Relaxed surfaces of Zr4Si5Se (Cmcm)

Miller indices refer to the conventional cell with roughly a = 3.7 Å, b = 52.0 Å, c = 3.7 Å. A slab's termination, or an adsorbate's site, needn't be the most stable one. Unless it was free, the lattice is the bulk crystal's, which may come from another functional.

A (010) slab (2 Se, 10 Si and 8 Zr atoms), relaxed in r2SCAN:
20
Lattice="3.6947 0 0 0 3.7122 0 0 0 38.8742" pbc="T T F"
Se 2.771 0 7.396
Zr 0.924 1.856 8.503
Si 0.924 0 10.641
Si 2.771 1.856 10.648
Zr 0.924 1.856 12.831
Si 2.771 0 13.67
Si 0.924 0 15.218
Zr 2.771 1.856 15.882
Zr 0.924 0 17.979
Si 2.771 1.856 18.656
Si 0.924 1.856 20.218
Zr 2.771 0 20.895
Zr 0.924 1.856 22.992
Si 2.771 0 23.657
Si 0.924 0 25.204
Zr 2.771 1.856 26.043
Si 2.771 0 28.234
Si 0.924 1.856 28.227
Zr 2.771 1.856 30.371
Se 0.924 0 31.479

A (171) slab (10 Se, 50 Si and 40 Zr atoms), relaxed in r2SCAN:
100
Lattice="5.2375 0 0 1.2661 27.4261 0 0 0 26.455" pbc="T T F"
Si 2.056 16.623 7.415
Si 5.976 21.815 7.722
Se 0.736 6.137 7.802
Zr 4.624 17.204 7.809
Zr 3.36 5.226 8
Si 0.691 14.782 8.098
Zr 3.315 22.391 8.118
Si 4.722 2.827 8.241
Zr 3.315 13.965 8.195
Si 4.642 26.918 8.158
Si 2.006 2.826 8.256
Si 4.62 19.905 8.296
Zr 2.001 19.245 8.414
Se 3.345 8.125 8.534
Si 1.977 11.517 8.636
Si 4.696 11.506 8.613
Si 3.263 25.079 8.647
Zr 0.761 0.337 8.679
Zr 5.886 24.419 8.788
Zr 0.718 8.995 9.051
Si 4.656 15.733 10.024
Zr 0.741 4.442 10.193
Zr 2.024 16.399 10.216
Si 3.352 20.874 10.309
Zr 0.707 13.163 10.534
Zr 5.957 21.547 10.52
Si 2.043 1.936 10.586
Si 4.688 1.927 10.575
Se 3.36 5.364 10.553
Si 2.045 25.978 10.674
Si 3.332 13.89 10.816
Si 2.035 10.633 10.946
Zr 4.639 18.394 10.855
Si 4.659 10.642 10.951
Zr 4.642 26.84 11.008
Se 0.739 7.232 11.092
Si 2.021 19.008 11.094
Zr 3.332 23.534 11.193
Zr 3.357 8.143 11.396
Si 5.945 24.161 11.447
Si 2.038 14.935 12.54
Zr 3.373 3.489 12.6
Zr 4.653 15.552 12.736
Si 5.959 20.059 12.842
Se 0.751 4.46 12.922
Si 2.057 1.019 13.031
Si 4.698 1.031 13.046
Zr 3.365 12.241 12.989
Zr 3.338 20.684 13.051
Si 4.639 25.18 13.176
Si 0.747 13.045 13.279
Si 2.062 9.779 13.423
Si 4.659 9.768 13.409
Zr 2.047 17.54 13.404
Se 3.368 6.338 13.533
Zr 2.02 25.983 13.466
Si 4.664 18.165 13.613
Zr 5.97 22.672 13.719
Zr 0.746 7.31 13.855
Si 3.348 23.289 13.915
Si 4.678 14.063 15.008
Zr 0.762 2.655 15.059
Zr 2.054 14.691 15.261
Se 3.381 3.566 15.362
Zr 0.744 11.384 15.447
Si 3.364 19.216 15.361
Si 2.084 0.165 15.509
Si 4.699 0.156 15.504
Zr 5.984 19.83 15.6
Si 2.054 24.335 15.639
Si 3.341 12.247 15.781
Se 0.759 5.435 15.902
Si 2.077 8.863 15.869
Si 4.669 8.872 15.88
Zr 4.667 16.678 15.935
Zr 4.679 25.061 15.921
Si 2.034 17.35 16.146
Zr 3.362 21.826 16.239
Zr 3.379 6.356 16.262
Si 5.967 22.492 16.431
Zr 3.401 1.803 17.404
Zr 4.738 13.805 17.667
Zr 3.359 10.461 17.776
Si 2.123 13.145 17.808
Si 3.408 26.707 17.819
Si 5.928 26.719 17.842
Se 0.775 2.674 17.921
Zr 3.385 18.98 18.041
Si 2.113 7.972 18.199
Si 4.635 7.971 18.214
Si 6.004 18.319 18.159
Si 0.744 11.306 18.297
Zr 2.071 15.833 18.336
Zr 2.071 24.26 18.26
Si 4.695 23.442 18.357
Zr 0.76 5.572 18.455
Zr 5.999 21.02 18.646
Se 3.384 4.661 18.653
Si 4.647 16.41 18.732
Si 3.33 21.602 19.04

A (111) slab (8 Se, 40 Si and 32 Zr atoms), relaxed in r2SCAN:
80
Lattice="5.2375 0 0 -1.3155 25.8824 0 0 0 25.0433" pbc="T T F"
Si -0.621 21.456 7.6
Si 1.89 16.905 7.735
Si 2.012 24.86 7.748
Si -0.613 16.914 7.757
Zr 1.959 22.128 7.851
Zr -0.656 24.163 7.927
Si 0.693 5.516 8.155
Se 0.675 11.526 8.392
Zr 3.307 6.399 8.514
Se 3.286 13.656 8.497
Si 3.261 19.826 8.699
Zr 3.295 10.734 8.824
Zr 0.662 14.575 8.812
Si 1.959 0.547 8.977
Zr 0.651 19.099 8.96
Si 4.56 3.891 9.162
Zr 4.58 1.087 9.294
Zr 1.95 3.312 9.43
Si 2.008 8.48 9.759
Si 4.579 8.484 9.781
Si 1.913 16.739 10.148
Si -0.55 16.748 10.174
Si 2.028 21.294 10.368
Zr -0.622 21.995 10.377
Zr 1.986 24.084 10.471
Si -0.613 24.775 10.515
Si 3.33 5.312 10.877
Zr 0.684 6.221 10.926
Zr 0.686 10.55 11.143
Se 3.306 11.578 11.247
Zr 3.302 14.492 11.24
Se 0.685 13.502 11.266
Zr 3.316 18.878 11.488
Si 0.69 19.734 11.58
Si 4.615 0.352 11.89
Zr 2 1.008 11.888
Zr 4.623 3.11 11.99
Si 1.99 3.757 12.071
Si 2.053 8.339 12.316
Si 4.576 8.322 12.315
Si -0.664 16.617 12.727
Si 2.052 16.633 12.728
Si -0.6 21.198 12.972
Zr 2.004 21.845 13.054
Zr -0.61 23.947 13.156
Si 2.012 24.603 13.153
Si 0.7 5.221 13.463
Zr 3.311 6.077 13.555
Zr 3.325 10.464 13.804
Se 0.705 11.453 13.777
Se 3.321 13.377 13.796
Zr 0.704 14.405 13.9
Zr 0.706 18.734 14.117
Si 3.298 19.643 14.166
Si 2.003 0.18 14.529
Zr 4.641 0.872 14.572
Zr 2.012 2.961 14.666
Si 4.599 3.661 14.676
Si 1.939 8.207 14.869
Si 4.715 8.216 14.895
Si -0.618 16.475 15.284
Si 2.048 16.471 15.262
Zr -0.561 21.643 15.613
Zr 2.047 23.868 15.749
Si 2.067 21.064 15.881
Zr 0.739 5.856 16.083
Si -0.57 24.408 16.067
Zr 0.727 10.38 16.231
Zr 3.332 14.221 16.219
Si 3.366 5.129 16.344
Se 3.341 11.299 16.546
Zr 3.32 18.556 16.529
Se 0.715 13.429 16.651
Si 0.696 19.439 16.888
Zr 2.046 0.792 17.117
Zr 4.668 2.827 17.192
Si 4.615 0.095 17.296
Si 2.003 8.041 17.286
Si 4.738 8.05 17.308
Si 2.011 3.499 17.444

A (151) slab (10 Se, 50 Si and 40 Zr atoms), relaxed in r2SCAN with the first 38 atoms held:
100
Lattice="5.2375 0 0 -1.3403 26.6655 0 0 0 27.3992" pbc="T T F"
Si -0.639 15.732 11.543
Si 1.979 15.74 11.545
Se 0.676 10.447 11.555
Si 1.992 7.067 12.05
Se 3.295 12.361 12.04
Si 4.611 7.076 12.052
Zr 0.676 13.324 12.284
Si 3.307 3.817 12.577
Si 3.283 25.335 12.624
Si -0.639 20.17 12.667
Zr 0.689 4.638 12.785
Zr 1.979 20.81 12.829
Zr 0.664 25.987 12.789
Zr 4.623 1.355 13.304
Zr 0.676 17.527 13.348
Zr -0.639 22.843 13.344
Si 2.004 1.995 13.466
Si 1.979 23.495 13.509
Si 3.295 18.348 13.556
Zr 0.689 8.841 13.85
Se 3.307 9.804 14.093
Si -0.627 15.097 14.083
Si 1.992 15.089 14.081
Si 2.004 6.433 14.59
Si 4.623 6.425 14.588
Se 0.689 11.718 14.578
Zr 3.307 12.681 14.822
Si 0.701 3.174 15.116
Si 1.992 19.527 15.205
Si 0.676 24.692 15.163
Zr 3.32 3.995 15.324
Zr 3.295 25.344 15.328
Zr -0.627 20.167 15.367
Zr 2.017 0.712 15.843
Zr 3.307 16.884 15.887
Zr 1.992 22.2 15.882
Si 4.635 1.352 16.005
Si -0.627 22.852 16.047
Si 3.313 5.124 7.421
Si 3.303 26.662 7.382
Si -0.617 21.454 7.45
Zr 1.982 0.608 7.735
Zr 1.95 22.068 7.805
Zr 0.691 5.913 7.939
Si 1.935 3.319 8.061
Si 1.945 24.802 8.082
Zr 4.563 2.67 8.256
Si 3.255 19.669 8.279
Zr -0.673 24.152 8.255
Zr 0.64 18.828 8.45
Se 3.287 10.99 8.807
Zr 0.67 10.101 9.033
Si -0.695 16.393 9.141
Si 2.017 16.379 9.116
Se 0.661 13.027 9.385
Si 4.617 7.725 9.52
Si 1.96 7.721 9.554
Zr 3.274 13.927 9.825
Si 0.709 4.375 10.025
Si 0.675 25.936 10.033
Si 1.982 20.767 10.119
Zr 3.279 26.623 10.19
Zr 3.303 5.272 10.267
Zr -0.649 21.458 10.258
Zr 1.993 1.996 10.723
Zr 3.266 18.229 10.837
Zr 1.964 23.498 10.751
Si 4.6 2.627 10.926
Si -0.655 24.139 10.946
Si 0.657 18.989 11.052
Zr 3.297 9.479 11.318
Si 0.665 17.776 16.131
Zr 3.325 8.224 16.41
Se 0.703 9.178 16.606
Si -0.601 14.446 16.62
Si 1.994 14.456 16.632
Se 3.319 11.044 17.02
Si 1.948 5.795 17.077
Si 4.705 5.805 17.098
Zr 0.701 12.008 17.283
Zr 0.746 3.267 17.798
Zr 0.719 24.647 17.838
Si 3.372 2.48 17.908
Zr 2.059 19.498 17.871
Si 3.336 24.012 17.983
Si -0.555 18.861 18.056
Zr 4.677 0.065 18.308
Zr 0.683 16.227 18.326
Zr -0.597 21.568 18.371
Si 2.019 0.658 18.66
Si 3.306 17.088 18.745
Si 1.977 22.162 18.71
Zr 0.727 7.681 18.818
Si -0.564 13.816 19.043
Si 1.961 13.817 19.059
Se 3.339 8.518 19.273
Si 1.998 5.195 19.417
Si 4.727 5.174 19.422
Zr 3.321 11.463 19.543
Se 0.707 10.573 19.832

A (131) slab (8 Se, 40 Si and 32 Zr atoms), relaxed in r2SCAN:
80
Lattice="5.2375 0 0 1.2908 26.146 0 0 0 24.9193" pbc="T T F"
Si 3.3 5.431 7.483
Si 4.625 0.369 7.9
Zr 0.676 6.247 7.919
Si 4.489 16.745 8.074
Si 1.994 16.761 8.102
Zr 1.963 0.984 8.206
Si 1.927 3.716 8.336
Se 3.282 11.324 8.263
Si 1.987 21.364 8.401
Zr 4.556 3.092 8.547
Zr 0.667 10.497 8.623
Se 5.894 13.438 8.55
Zr 4.566 21.984 8.708
Si 4.564 24.723 8.79
Zr 3.269 14.328 8.946
Zr 1.941 24.103 9.001
Si 5.874 19.61 9.306
Si 1.951 8.178 9.385
Si 4.618 8.175 9.368
Zr 3.26 18.832 9.503
Si 0.693 4.94 10.185
Zr 3.289 5.826 10.317
Si 2.064 16.375 10.491
Si 4.522 16.368 10.46
Si 3.299 26.01 10.626
Zr 4.612 0.546 10.707
Zr 3.293 10.107 10.921
Zr 1.989 2.621 11.068
Se 0.676 11.118 11.113
Si 4.635 20.882 11.119
Si 4.595 3.256 11.216
Zr 1.987 21.572 11.202
Se 3.293 13.032 11.294
Zr 5.909 14.023 11.357
Zr 4.595 23.644 11.546
Si 1.976 24.293 11.691
Si 1.943 7.779 11.892
Si 4.659 7.795 11.892
Zr 5.926 18.364 11.997
Si 3.301 19.207 12.18
Si 3.302 4.579 12.74
Zr 0.677 5.421 12.922
Si 1.943 15.99 13.027
Si 4.659 16.007 13.027
Si 5.918 25.639 13.229
Zr 2.008 0.142 13.373
Zr 0.693 9.763 13.562
Se 3.31 10.753 13.626
Zr 4.615 2.213 13.717
Si 2.008 20.529 13.703
Si 1.968 2.903 13.801
Se 0.689 12.668 13.807
Zr 4.613 21.165 13.851
Zr 3.309 13.678 13.999
Zr 1.991 23.239 14.212
Si 4.594 23.922 14.293
Si 4.539 7.411 14.429
Si 2.08 7.418 14.459
Zr 3.314 17.96 14.603
Si 5.909 18.845 14.735
Zr 3.343 4.954 15.416
Si 4.651 15.608 15.535
Si 0.728 4.176 15.613
Si 1.984 15.61 15.551
Zr 5.952 25.828 15.918
Zr 3.333 9.457 15.973
Si 3.329 25.209 16.13
Zr 2.036 1.802 16.212
Zr 0.698 13.288 16.297
Se 0.708 10.348 16.369
Zr 2.046 20.694 16.372
Si 4.616 2.422 16.518
Si 4.675 20.069 16.583
Se 3.32 12.462 16.657
Zr 4.639 22.801 16.713
Si 2.113 7.04 16.845
Si 4.608 7.025 16.818
Zr 5.927 17.538 17
Si 1.978 23.417 17.02
Si 3.302 18.355 17.436

A (151) slab (10 Se, 50 Si and 40 Zr atoms), relaxed in r2SCAN:
100
Lattice="5.2375 0 0 -1.3403 26.6655 0 0 0 27.2079" pbc="T T F"
Se 0.686 12.334 7.443
Si 2.074 6.296 7.735
Si 4.577 6.306 7.743
Si 0.725 3.127 7.867
Si 0.716 24.661 7.876
Si 2.029 19.487 8.025
Zr 3.3 12.961 8.105
Zr 3.288 25.274 8.218
Zr 3.336 3.893 8.327
Zr -0.644 20.097 8.372
Si 4.598 1.318 8.546
Si -0.646 22.819 8.612
Zr 1.982 0.678 8.723
Zr 1.974 22.174 8.793
Si 0.659 17.723 8.879
Zr 3.278 16.909 9.023
Se 0.704 9.117 9.444
Zr 3.326 8.154 9.457
Si 1.988 14.56 9.734
Si -0.623 14.546 9.755
Se 3.319 11.097 9.941
Si 2.091 5.727 10.104
Si 4.583 5.732 10.101
Zr 0.696 12.066 10.29
Si 3.364 2.37 10.482
Si 3.327 23.967 10.536
Zr 0.719 3.279 10.722
Si -0.606 18.842 10.707
Zr 0.694 24.646 10.69
Zr 1.996 19.515 10.842
Zr 4.648 0.009 11.198
Zr -0.621 21.553 11.302
Si 2.022 0.648 11.393
Zr 0.681 16.307 11.447
Si 2 22.184 11.486
Si 3.306 17.083 11.658
Zr 0.723 7.583 11.839
Se 3.339 8.517 12.125
Si -0.616 13.836 12.168
Si 2.027 13.832 12.163
Si 2.012 5.107 12.611
Si 4.675 5.092 12.603
Se 0.714 10.439 12.566
Zr 3.331 11.382 12.818
Si 0.724 1.838 13.024
Si 0.697 23.391 13.137
Zr 3.339 2.649 13.234
Si 2.012 18.282 13.288
Zr 3.313 24.03 13.285
Zr -0.612 18.913 13.418
Zr 0.711 26.06 13.79
Si 4.665 0.025 13.92
Zr 2.024 20.943 13.923
Zr 3.337 15.658 13.974
Si -0.598 21.582 14.071
Si 0.715 16.469 14.184
Zr 3.345 6.926 14.39
Se 0.725 7.868 14.642
Si -0.573 13.2 14.597
Si 2.001 13.216 14.605
Si 2.055 4.471 15.039
Si 4.649 4.475 15.045
Se 3.338 9.79 15.082
Zr 0.716 10.724 15.369
Si 3.371 1.224 15.55
Si 3.336 22.788 15.722
Zr 0.758 2 15.761
Si -0.583 17.659 15.815
Zr 0.72 23.42 15.906
Zr 2.029 18.298 16.01
Zr 3.341 25.458 16.366
Zr 0.72 15.029 16.486
Zr -0.595 20.327 16.518
Si 0.705 26.131 16.501
Si 3.313 15.937 16.726
Si 2.01 21.005 16.672
Zr 0.743 6.241 16.918
Si 2.093 12.575 17.107
Si 4.586 12.581 17.104
Se 3.358 7.21 17.267
Si 4.688 3.747 17.474
Si 2.062 3.761 17.453
Se 0.735 9.19 17.764
Zr 3.351 10.153 17.751
Zr 3.399 1.398 18.185
Si 0.78 0.584 18.329
Zr 3.363 22.798 18.415
Zr -0.543 17.63 18.484
Si 0.745 22.153 18.595
Si 2.079 16.989 18.662
Zr 0.742 24.876 18.836
Zr 3.341 14.414 18.88
Zr 2.049 19.698 18.99
Zr 3.377 5.346 19.103
Si 3.307 25.486 19.183
Si 0.714 15.181 19.341
Si -0.617 20.312 19.331
Si 2.1 12.001 19.465
Si 4.602 12.012 19.472
Se 0.753 5.973 19.765

A (021) slab (6 Se, 30 Si and 24 Zr atoms), relaxed in r2SCAN:
60
Lattice="3.7122 0 0 1.8561 26.112 0 0 0 26.6293" pbc="T T F"
Si 3.712 16.509 7.723
Si 1.856 20.023 7.876
Zr 3.712 21.935 8.332
Se 3.712 11.521 8.513
Si 3.712 24.871 8.491
Zr 3.712 0.797 8.974
Si 3.712 3.695 9.209
Zr 3.712 14.268 9.3
Si 1.856 16.398 9.316
Zr 3.712 18.677 9.533
Zr 1.856 5.844 9.76
Si 3.712 8.028 9.981
Si 1.856 21.05 9.985
Zr 1.856 10.326 10.193
Zr 1.856 23.819 10.292
Si 3.712 25.981 10.627
Se 1.856 13.112 10.875
Zr 1.856 2.605 11.018
Si 3.712 4.742 11.348
Si 3.712 16.248 11.277
Si 1.856 7.803 11.64
Si 1.856 19.225 11.558
Zr 3.712 21.412 11.886
Se 3.712 10.917 12.199
Si 3.712 24.18 12.269
Zr 3.712 0.257 12.581
Zr 3.712 13.859 12.812
Si 3.712 3.004 12.986
Si 1.856 15.991 13.043
Zr 1.856 5.354 13.325
Zr 3.712 18.144 13.304
Si 3.712 7.507 13.586
Si 1.856 20.494 13.644
Zr 1.856 9.64 13.818
Zr 1.856 23.241 14.048
Se 1.856 12.581 14.43
Si 3.712 25.43 14.36
Zr 1.856 2.086 14.744
Si 3.712 15.695 14.989
Si 3.712 4.273 15.071
Si 1.856 18.756 15.281
Si 1.856 7.25 15.352
Zr 3.712 20.893 15.611
Se 3.712 10.386 15.754
Si 3.712 23.629 16.002
Zr 1.856 25.791 16.338
Zr 3.712 13.173 16.436
Si 3.712 2.448 16.644
Si 1.856 15.47 16.649
Zr 3.712 17.654 16.869
Zr 1.856 4.821 17.097
Si 3.712 7.1 17.314
Zr 1.856 9.23 17.329
Si 1.856 19.803 17.421
Zr 1.856 22.701 17.655
Se 1.856 11.977 18.117
Si 3.712 24.739 18.138
Zr 1.856 1.563 18.297
Si 3.712 3.475 18.753
Si 1.856 6.989 18.906

A (041) slab (6 Se, 30 Si and 24 Zr atoms), relaxed in r2SCAN:
60
Lattice="3.7122 0 0 1.8561 26.8847 0 0 0 28.7091" pbc="T T F"
Si 3.712 16.134 7.53
Si 1.856 19.438 8.282
Si 1.856 15.86 9.049
Zr 3.712 21.254 9.019
Zr 3.712 13.898 9.067
Si 3.712 24.106 9.591
Zr 3.712 17.882 9.733
Se 1.856 12.119 9.988
Zr 1.856 26.048 10.361
Si 1.856 20.123 10.524
Si 3.712 1.99 11.004
Zr 1.856 22.809 11.227
Si 3.712 15.21 11.277
Se 3.712 9.446 11.368
Si 1.856 18.08 11.822
Zr 1.856 4.025 11.877
Si 3.712 24.887 11.863
Zr 3.712 12.392 12.138
Si 3.712 6.072 12.444
Zr 3.712 20.196 12.458
Zr 1.856 0.643 12.637
Si 1.856 14.59 12.828
Zr 1.856 8.27 12.942
Si 3.712 22.867 13.232
Si 3.712 2.698 13.275
Zr 3.712 16.794 13.421
Se 1.856 11.053 13.697
Zr 1.856 24.979 13.852
Si 1.856 5.659 14.104
Si 1.856 19.038 14.066
Si 3.712 0.739 14.643
Si 3.712 14.117 14.606
Zr 1.856 21.682 14.857
Se 3.712 8.723 15.012
Zr 1.856 2.982 15.288
Si 1.856 17.078 15.434
Si 3.712 23.794 15.477
Zr 3.712 11.506 15.767
Si 3.712 5.186 15.881
Zr 3.712 19.134 16.072
Si 1.856 13.704 16.265
Zr 3.712 26.465 16.251
Zr 1.856 7.384 16.571
Zr 3.712 15.751 16.832
Si 3.712 21.774 16.847
Si 3.712 1.696 16.887
Se 1.856 10.331 17.342
Si 1.856 4.566 17.432
Zr 1.856 23.852 17.482
Si 1.856 17.786 17.706
Si 1.856 26.538 18.185
Zr 1.856 20.613 18.348
Se 3.712 7.657 18.721
Zr 1.856 1.894 18.976
Si 3.712 22.555 19.118
Zr 1.856 5.878 19.642
Si 3.712 3.916 19.66
Zr 3.712 25.407 19.69
Si 3.712 0.338 20.427
Si 1.856 3.642 21.179

A (001) slab (6 Se, 30 Si and 24 Zr atoms), relaxed in r2SCAN with the first 20 atoms held:
60
Lattice="3.7122 0 0 1.8561 25.8493 0 0 0 24.2368" pbc="T T F"
Si 1.856 0.783 11.195
Zr 1.856 3.553 11.195
Si 3.712 5.761 11.195
Si 1.856 8.783 11.195
Se 3.712 11.937 11.195
Zr 3.712 14.905 11.195
Si 1.856 17.057 11.195
Zr 3.712 19.241 11.195
Si 1.856 21.635 11.195
Zr 1.856 24.393 11.195
Zr 3.712 1.456 13.042
Si 3.712 4.214 13.042
Zr 1.856 6.608 13.042
Si 3.712 8.792 13.042
Zr 1.856 10.944 13.042
Se 1.856 13.912 13.042
Si 3.712 17.066 13.042
Si 1.856 20.088 13.042
Zr 3.712 22.296 13.042
Si 3.712 25.066 13.042
Si 1.856 0.572 7.348
Si 1.856 21.427 7.345
Si 3.712 5.444 7.402
Se 3.712 12.147 7.378
Si 1.856 17.012 7.529
Zr 1.856 24.339 7.543
Zr 1.856 3.482 7.599
Zr 3.712 19.196 7.637
Si 1.856 8.765 7.742
Zr 3.712 14.915 7.763
Zr 1.856 6.487 9.249
Zr 1.856 11.117 9.231
Zr 3.712 1.373 9.278
Si 3.712 8.834 9.35
Si 1.856 20.125 9.334
Zr 3.712 22.271 9.294
Si 3.712 25.041 9.313
Si 3.712 4.157 9.359
Se 1.856 13.942 9.432
Si 3.712 17.082 9.358
Se 3.712 11.907 14.804
Si 1.856 0.808 14.924
Zr 1.856 3.578 14.943
Si 3.712 5.725 14.903
Si 1.856 8.768 14.878
Si 1.856 17.015 14.887
Si 1.856 21.692 14.878
Zr 3.712 14.733 15.006
Zr 3.712 19.362 14.987
Zr 1.856 24.477 14.959
Zr 1.856 10.934 16.474
Si 3.712 17.084 16.494
Zr 1.856 6.653 16.6
Zr 3.712 22.368 16.638
Zr 3.712 1.511 16.694
Si 3.712 8.837 16.708
Si 1.856 20.405 16.835
Si 3.712 4.422 16.892
Se 1.856 13.702 16.859
Si 3.712 25.277 16.889
